Relaxed structures: Y4CS3

In Y4CS3, one S atom in 12 (site 1 of 2) was replaced by P, Se or I. All runs used one cell of 32 atoms, in which the atoms and the lattice relaxed.

Y4CS3 (I4/mmm), relaxed in PBEsol:
{"group": "I4/mmm", "cell": {"a": 5.376, "c": 10.765}, "sites": [["C", "2a", 0, 0, 0], ["S", "2b", 0, 0, 0.5], ["S", "4d", 0, 0.5, 0.25], ["Y", "4c", 0, 0.5, 0], ["Y", "4e", 0, 0, 0.2258]]}

Y4CS3 (I4/mmm), relaxed in r2SCAN+SOC:
{"group": "I4/mmm", "cell": {"a": 5.441, "c": 10.904}, "sites": [["C", "2a", 0, 0, 0], ["S", "2b", 0, 0, 0.5], ["S", "4d", 0, 0.5, 0.25], ["Y", "4c", 0, 0.5, 0], ["Y", "4e", 0, 0, 0.2233]]}

P substituting for S (site 1 of 2) in Y4CS3 (I4/mmm), 1 in 12, relaxed in r2SCAN:
{"group": "I4/mmm", "cell": {"a": 7.716, "c": 21.803}, "sites": [["C", "4c", 0, 0.5, 0], ["C", "4e", 0, 0, 0.2498], ["P", "2a", 0, 0, 0], ["S", "2b", 0, 0, 0.5], ["S", "4d", 0, 0.5, 0.25], ["S", "16m", 0.2488, 0.2488, 0.3747], ["Y", "4e", 0, 0, 0.1349], ["Y", "4e", 0, 0, 0.3608], ["Y", "8f", 0.25, 0.25, 0.25], ["Y", "8g", 0, 0.5, 0.1114], ["Y", "8h", 0.2478, 0.2478, 0]]}

P substituting for S (site 1 of 2) in Y4CS3 (I4/mmm), 1 in 12, relaxed in PBEsol:
{"group": "I4/mmm", "cell": {"a": 7.622, "c": 21.527}, "sites": [["C", "4c", 0, 0.5, 0], ["C", "4e", 0, 0, 0.2499], ["P", "2a", 0, 0, 0], ["S", "2b", 0, 0, 0.5], ["S", "4d", 0, 0.5, 0.25], ["S", "16m", 0.2491, 0.2491, 0.3748], ["Y", "4e", 0, 0, 0.1343], ["Y", "4e", 0, 0, 0.3623], ["Y", "8f", 0.25, 0.25, 0.25], ["Y", "8g", 0, 0.5, 0.1127], ["Y", "8h", 0.2485, 0.2485, 0]]}

Se substituting for S (site 1 of 2) in Y4CS3 (I4/mmm), 1 in 12, relaxed in r2SCAN:
{"group": "I4/mmm", "cell": {"a": 7.721, "c": 21.846}, "sites": [["C", "4c", 0, 0.5, 0], ["C", "4e", 0, 0, 0.2505], ["S", "2b", 0, 0, 0.5], ["S", "4d", 0, 0.5, 0.25], ["S", "16m", 0.25, 0.25, 0.1251], ["Se", "2a", 0, 0, 0], ["Y", "4e", 0, 0, 0.14], ["Y", "4e", 0, 0, 0.3618], ["Y", "8f", 0.25, 0.25, 0.25], ["Y", "8g", 0, 0.5, 0.1115], ["Y", "8h", 0.246, 0.246, 0.5]]}

Se substituting for S (site 1 of 2) in Y4CS3 (I4/mmm), 1 in 12, relaxed in PBEsol:
{"group": "I4/mmm", "cell": {"a": 7.628, "c": 21.569}, "sites": [["C", "4c", 0, 0.5, 0], ["C", "4e", 0, 0, 0.2505], ["S", "2b", 0, 0, 0.5], ["S", "4d", 0, 0.5, 0.25], ["S", "16m", 0.2499, 0.2499, 0.1251], ["Se", "2a", 0, 0, 0], ["Y", "4e", 0, 0, 0.139], ["Y", "4e", 0, 0, 0.3631], ["Y", "8f", 0.25, 0.25, 0.25], ["Y", "8g", 0, 0.5, 0.1128], ["Y", "8h", 0.2459, 0.2459, 0.5]]}

I substituting for S (site 1 of 2) in Y4CS3 (I4/mmm), 1 in 12, relaxed in r2SCAN:
{"group": "I4/mmm", "cell": {"a": 7.771, "c": 21.911}, "sites": [["C", "4c", 0, 0.5, 0], ["C", "4e", 0, 0, 0.2521], ["I", "2a", 0, 0, 0], ["S", "2b", 0, 0, 0.5], ["S", "4d", 0, 0.5, 0.25], ["S", "16m", 0.2487, 0.2487, 0.1251], ["Y", "4e", 0, 0, 0.1456], ["Y", "4e", 0, 0, 0.3636], ["Y", "8f", 0.25, 0.25, 0.25], ["Y", "8g", 0, 0.5, 0.1107], ["Y", "8h", 0.2351, 0.2351, 0.5]]}

I substituting for S (site 1 of 2) in Y4CS3 (I4/mmm), 1 in 12, relaxed in PBEsol:
{"group": "I4/mmm", "cell": {"a": 7.674, "c": 21.634}, "sites": [["C", "4c", 0, 0.5, 0], ["C", "4e", 0, 0, 0.2522], ["I", "2a", 0, 0, 0], ["S", "2b", 0, 0, 0.5], ["S", "4d", 0, 0.5, 0.25], ["S", "16m", 0.2487, 0.2487, 0.125], ["Y", "4e", 0, 0, 0.1446], ["Y", "4e", 0, 0, 0.3647], ["Y", "8f", 0.25, 0.25, 0.25], ["Y", "8g", 0, 0.5, 0.1121], ["Y", "8h", 0.2357, 0.2357, 0.5]]}

I substituting for S (site 1 of 2) in Y4CS3 (I4/mmm), 1 in 12, relaxed in r2SCAN+SOC:
{"group": "I4/mmm", "cell": {"a": 7.77, "c": 21.91}, "sites": [["C", "4c", 0, 0.5, 0], ["C", "4e", 0, 0, 0.2521], ["I", "2a", 0, 0, 0], ["S", "2b", 0, 0, 0.5], ["S", "4d", 0, 0.5, 0.25], ["S", "16m", 0.2487, 0.2487, 0.1251], ["Y", "4e", 0, 0, 0.1456], ["Y", "4e", 0, 0, 0.3636], ["Y", "8f", 0.25, 0.25, 0.25], ["Y", "8g", 0, 0.5, 0.1107], ["Y", "8h", 0.2351, 0.2351, 0.5]]}
